Relaxed point defects in WSe4Rb2 (Pnma)

Each is one defect in a periodic cell, named by the atoms that it adds and removes. Nearby atoms may have rearranged, and its site needn't be the most stable one. Unless it was free, the lattice is the bulk crystal's, which may come from another functional.

One interstitial H atom (HRb16Se32W8, charge +1), loosely relaxed in r2SCAN:
57
Lattice="10.1435 -7.3488 0 10.1435 7.3488 0 0 0 12.9713" pbc="T T T"
W 17.74 1.843 0.916
W 7.6 1.846 0.991
Rb 11.658 1.892 1.176
Se 12.305 -1.7 1.343
Se 12.303 5.483 1.292
Rb 11.752 -5.515 1.423
Se 5.317 1.858 1.449
Se 15.458 1.869 1.38
Se 8.599 -3.624 1.807
Se 18.707 0.001 1.915
Se 8.59 3.72 1.903
Rb 5.51 -1.798 2.044
Se 8.584 0 1.959
Rb 15.639 -1.835 2.073
Rb 10.598 -1.969 4.385
Rb 10.601 5.517 4.37
Se 3.513 -0.086 4.633
Se 13.769 3.677 4.6
Se 13.655 -3.697 4.654
Rb 17.026 2.012 4.838
Se 10.61 1.641 4.908
Rb 6.614 1.732 5.038
Se 7.252 5.253 5.036
Se 10.384 -5.571 5.051
Se 7.254 -1.812 5.115
Se 14.075 -0.105 5.052
W 2.513 1.779 5.554
W 12.795 1.868 5.605
H 15.077 -0.038 6.318
W 17.579 -1.878 7.314
W 7.595 -1.833 7.408
Se 2.846 1.759 7.848
Se 9.87 -1.829 7.904
Se 16.329 0.033 7.884
Se 12.96 2.052 7.872
Rb 3.471 -1.762 7.96
Se 9.658 5.669 7.951
Rb 13.403 -2.087 8.129
Se 6.595 -3.71 8.296
Se 6.594 0.027 8.336
Se 6.49 3.637 8.327
Rb 9.632 -5.483 8.559
Rb 9.61 1.828 8.58
Rb 14.825 1.849 10.844
Rb 4.655 1.827 10.914
Se 11.749 0.024 10.995
Se 11.717 3.688 10.992
Se 1.563 0.058 11.082
Se 11.711 -3.697 11.167
Se 4.839 -1.809 11.521
Se 8 -5.57 11.608
Rb 8.567 -1.829 11.559
Se 14.988 -1.835 11.567
Se 8.008 1.821 11.679
Rb 8.613 5.486 11.669
W 2.558 -1.818 11.98
W 12.71 -1.802 12.034

One interstitial H atom (HRb16Se32W8, charge -1), loosely relaxed in r2SCAN:
57
Lattice="10.1435 -7.3488 0 10.1435 7.3488 0 0 0 12.9713" pbc="T T T"
H 6.756 3.507 0.271
W 7.478 2.013 0.854
W 7.615 -5.496 0.98
Se 12.362 -1.807 1.339
Se 12.358 5.491 1.346
Se 5.196 1.655 1.408
Rb 11.617 1.806 1.426
Rb 11.78 -5.504 1.45
Se 15.481 1.879 1.472
Se 8.629 -3.61 1.849
Se 18.733 -0.005 1.937
Rb 15.728 -2.012 2.029
Se 8.514 0.112 1.961
Se 8.715 3.674 2.038
Rb 5.568 -1.794 2.086
Rb 10.504 -1.743 4.326
Rb 10.569 5.495 4.382
Se 13.626 -3.626 4.643
Se 3.491 -0.009 4.636
Se 13.651 -0.019 4.63
Se 13.677 3.722 4.677
Rb 6.725 1.811 4.857
Se 10.362 -5.498 5.095
Se 17.368 -1.817 5.146
Rb 16.798 1.811 5.075
Se 10.403 1.87 5.104
Se 7.189 -1.91 5.176
W 12.641 -5.497 5.569
W 12.678 1.845 5.581
W 17.74 -1.834 7.431
W 7.594 -1.851 7.454
Rb 3.451 -1.836 7.932
Se 9.88 -1.826 7.903
Rb 13.586 -1.835 7.904
Se 2.877 1.844 7.856
Se 13.043 1.821 7.871
Se 9.876 5.511 7.917
Se 6.595 0.034 8.328
Se 6.595 3.639 8.32
Se 6.62 -3.703 8.43
Se 16.742 0.03 8.357
Rb 9.686 -5.523 8.628
Rb 9.681 1.847 8.575
Rb 14.78 1.84 10.924
Rb 4.663 1.885 10.9
Se 11.684 -3.692 11.119
Se 1.554 0.029 11.125
Se 11.679 0.044 11.1
Se 11.708 3.649 11.102
Se 4.837 -1.833 11.523
Se 14.954 -1.797 11.487
Se 8.045 1.759 11.578
Se 7.98 -5.555 11.664
Rb 8.564 -1.768 11.702
Rb 8.535 5.392 11.764
W 2.565 -1.837 12.03
W 12.69 -1.817 12.018

One interstitial H atom (HRb16Se32W8, atomic moments summing to 0.8 μB), loosely relaxed in r2SCAN:
57
Lattice="10.1435 -7.3488 0 10.1435 7.3488 0 0 0 12.9713" pbc="T T T"
W 7.602 1.839 0.919
W 17.733 1.83 0.893
Se 12.303 5.553 1.312
Rb 11.74 -5.504 1.436
Se 12.325 -1.743 1.411
Se 15.457 1.841 1.376
Se 5.326 1.85 1.431
Rb 11.701 1.908 1.385
Se 8.591 -3.633 1.785
Se 8.608 3.714 1.815
Se 8.605 -0.014 1.853
Se 18.724 -0.019 1.856
Rb 5.517 -1.81 2.048
Rb 15.662 -1.833 2.112
Rb 10.656 -1.825 4.447
Rb 10.616 5.461 4.395
Se 13.72 3.703 4.451
Se 3.531 -0.047 4.623
Se 13.69 -3.665 4.67
Rb 16.92 1.973 4.909
Se 10.401 -5.521 5.023
Se 14.001 -0.078 4.979
Se 10.411 1.723 4.989
Se 17.426 -2.046 5.105
Se 7.288 -1.797 5.115
Rb 6.702 1.764 5.051
W 12.694 1.922 5.507
W 2.529 1.812 5.553
H 14.94 -0.151 6.174
W 7.614 -1.833 7.411
W 7.553 5.473 7.392
Se 13.029 1.932 7.833
Se 9.882 -1.856 7.94
Rb 3.453 -1.842 7.884
Se 2.844 1.778 7.851
Se 9.806 5.598 7.968
Rb 13.477 -1.94 8.089
Se 16.559 0.021 8.092
Se 6.599 -3.704 8.296
Se 6.615 0.026 8.345
Se 6.596 3.633 8.402
Rb 9.613 -5.53 8.532
Rb 9.708 1.846 8.533
Rb 14.757 1.834 10.831
Rb 4.61 1.82 10.896
Se 1.521 0.037 11.066
Se 11.686 0.018 11.111
Se 11.663 3.655 11.096
Se 11.672 -3.708 11.215
Se 4.804 -1.831 11.505
Rb 8.525 -1.843 11.51
Rb 8.546 5.488 11.545
Se 7.957 -5.565 11.575
Se 14.955 -1.837 11.585
Se 7.967 1.817 11.598
W 2.523 -1.822 11.997
W 12.68 -1.818 12.089
